Relaxed structures from a DFT study of interstitial S inside the layer in free-standing monolayer TiS3

They can include metastable forms and reference structures, such as a clean host or a free molecule. Learned potentials proposed many of the starting structures, and made any amorphous part.

A slab (S145Ti48), relaxed in rev-vdW-DF2:
193
Lattice="20.3789 0 0 0 19.9702 0 0 0 22" pbc="T T F"
S 3.386 1.45 7.637
S 6.771 1.441 7.635
S 10.177 1.455 7.602
S 13.58 1.456 7.604
S 16.981 1.456 7.621
S 3.38 3.508 7.64
S 6.764 3.498 7.618
S 10.171 3.512 7.606
S 13.576 3.514 7.606
S 16.983 3.513 7.629
S 20.373 3.506 7.647
S 3.391 6.442 7.612
S 6.792 6.44 7.611
S 10.188 6.445 7.61
S 13.583 6.445 7.612
S 16.977 6.443 7.613
S 20.377 6.442 7.616
S 3.387 8.499 7.611
S 6.787 8.497 7.605
S 10.183 8.501 7.609
S 13.581 8.502 7.611
S 16.977 8.5 7.613
S 20.375 8.499 7.615
S 3.387 11.437 7.611
S 6.788 11.439 7.606
S 10.183 11.435 7.611
S 13.581 11.436 7.612
S 16.976 11.436 7.614
S 20.374 11.438 7.613
S 3.39 13.494 7.613
S 6.791 13.497 7.611
S 10.187 13.492 7.609
S 13.583 13.492 7.613
S 16.978 13.493 7.612
S 20.377 13.495 7.618
S 3.381 16.428 7.641
S 6.766 16.438 7.618
S 10.172 16.424 7.608
S 13.577 16.424 7.606
S 16.983 16.423 7.631
S 20.373 16.431 7.647
S 3.386 18.486 7.637
S 6.771 18.496 7.635
S 10.176 18.481 7.602
S 13.58 18.481 7.605
S 16.982 18.479 7.621
S 20.373 1.449 7.651
S 20.373 18.488 7.653
Ti 1.7 2.474 9.139
Ti 5.076 2.475 9.138
Ti 8.476 2.481 9.109
Ti 11.872 2.484 9.102
Ti 15.266 2.484 9.112
Ti 18.664 2.482 9.136
Ti 1.695 7.473 9.119
Ti 5.091 7.473 9.106
Ti 8.485 7.472 9.109
Ti 11.882 7.474 9.11
Ti 15.279 7.473 9.113
Ti 18.675 7.473 9.112
Ti 1.695 12.463 9.119
Ti 5.091 12.463 9.106
Ti 8.485 12.465 9.11
Ti 11.882 12.464 9.11
Ti 15.279 12.464 9.114
Ti 18.675 12.463 9.112
Ti 1.7 17.462 9.139
Ti 5.077 17.461 9.138
Ti 8.476 17.455 9.11
Ti 11.872 17.453 9.103
Ti 15.266 17.453 9.112
Ti 18.663 17.454 9.137
S 1.693 4.976 10.033
S 5.082 4.979 10.02
S 8.482 4.977 10.004
S 11.88 4.978 10.002
S 15.279 4.978 10.01
S 18.683 4.979 10.029
S 1.693 9.968 10.011
S 5.09 9.969 10.004
S 8.486 9.969 10.003
S 11.883 9.969 10.005
S 15.279 9.968 10.007
S 18.676 9.968 10.009
S 1.692 14.96 10.033
S 5.081 14.958 10.02
S 8.481 14.96 10.005
S 11.879 14.959 10.003
S 15.278 14.959 10.011
S 18.682 14.957 10.03
S 1.675 19.953 10.039
S 8.485 19.954 9.995
S 11.866 19.954 9.991
S 15.246 19.954 9.997
S 18.625 19.953 10.014
S 5.021 19.954 10.08
S 0.006 2.505 10.929
S 3.399 2.484 10.926
S 6.79 2.484 10.894
S 10.183 2.483 10.882
S 13.573 2.483 10.884
S 16.966 2.485 10.898
S 3.403 7.482 10.884
S 6.788 7.473 10.887
S 10.184 7.473 10.886
S 13.579 7.473 10.889
S 16.977 7.473 10.892
S 20.367 7.48 10.888
S 3.403 12.454 10.884
S 6.788 12.464 10.887
S 10.184 12.465 10.887
S 13.58 12.464 10.889
S 16.977 12.463 10.892
S 20.367 12.455 10.888
S 0.007 17.43 10.93
S 3.4 17.452 10.927
S 6.791 17.454 10.894
S 10.184 17.455 10.883
S 13.574 17.453 10.885
S 16.967 17.452 10.899
Ti 0.006 5.01 11.825
Ti 3.39 5.001 11.812
Ti 6.788 4.981 11.786
Ti 10.182 4.976 11.78
Ti 13.577 4.977 11.782
Ti 16.976 4.982 11.793
Ti 0 9.967 11.794
Ti 3.39 9.968 11.79
Ti 6.787 9.969 11.78
Ti 10.183 9.969 11.781
Ti 13.58 9.969 11.784
Ti 16.978 9.968 11.785
Ti 0.006 14.924 11.826
Ti 3.39 14.935 11.812
Ti 6.788 14.957 11.787
Ti 10.182 14.962 11.781
Ti 13.577 14.96 11.783
Ti 16.976 14.953 11.794
Ti 6.784 19.954 11.757
Ti 10.176 19.954 11.772
Ti 13.557 19.954 11.772
Ti 16.933 19.954 11.781
Ti 20.308 19.954 11.781
Ti 3.296 19.953 11.962
S 1.457 1.391 13.101
S 1.455 18.542 13.097
S 1.705 6.141 13.223
S 1.707 13.795 13.224
S 5.147 1.007 13.327
S 8.486 1.01 13.273
S 11.863 1.011 13.278
S 15.233 1.011 13.284
S 18.587 1.008 13.294
S 11.88 3.947 13.28
S 15.276 3.95 13.287
S 5.095 3.954 13.286
S 8.487 3.95 13.284
S 18.676 3.96 13.299
S 5.101 6.011 13.308
S 8.491 6.007 13.283
S 11.88 6.004 13.282
S 15.271 6.006 13.287
S 18.666 6.016 13.311
S 1.697 8.934 13.296
S 5.094 8.939 13.281
S 8.486 8.94 13.281
S 11.881 8.94 13.281
S 15.277 8.94 13.284
S 18.674 8.941 13.289
S 1.695 11.001 13.296
S 5.092 10.995 13.285
S 8.486 10.997 13.281
S 11.882 10.996 13.284
S 15.279 10.996 13.285
S 18.675 10.996 13.285
S 5.103 13.923 13.304
S 8.491 13.931 13.282
S 11.878 13.932 13.281
S 15.268 13.929 13.287
S 18.665 13.921 13.315
S 5.093 15.98 13.291
S 8.486 15.987 13.287
S 11.881 15.989 13.283
S 15.277 15.986 13.289
S 18.676 15.977 13.297
S 5.149 18.928 13.323
S 8.487 18.928 13.272
S 11.863 18.925 13.276
S 15.232 18.926 13.282
S 18.586 18.929 13.295
S 1.702 4.074 13.416
S 1.7 15.861 13.416
S 2.303 19.95 14.398
